Relaxed crystal structures

Ge3N4 (Pmn21), relaxed in r2SCAN:
{"group": "Pmn2_1", "cell": {"a": 3.092, "b": 7.118, "c": 7.82}, "sites": [["Ge", "2a", 0, 0.0684, 0], ["Ge", "2a", 0, 0.6805, 0.2246], ["Ge", "2a", 0, 0.711, 0.7968], ["N", "2a", 0, 0.8066, 0.019], ["N", "2a", 0, 0.2057, 0.1962], ["N", "2a", 0, 0.8609, 0.3908], ["N", "2a", 0, 0.4567, 0.7569]]}
